Relaxed crystal structures

DyAgTe2 (P-421m), relaxed in r2SCAN+rVV10:
{"group": "P-42_1m", "cell": {"a": 7.088, "c": 4.623}, "sites": [["Ag", "2a", 0, 0, 0], ["Dy", "2c", 0, 0.5, 0.1953], ["Te", "4e", 0.203, 0.703, 0.7096]]}
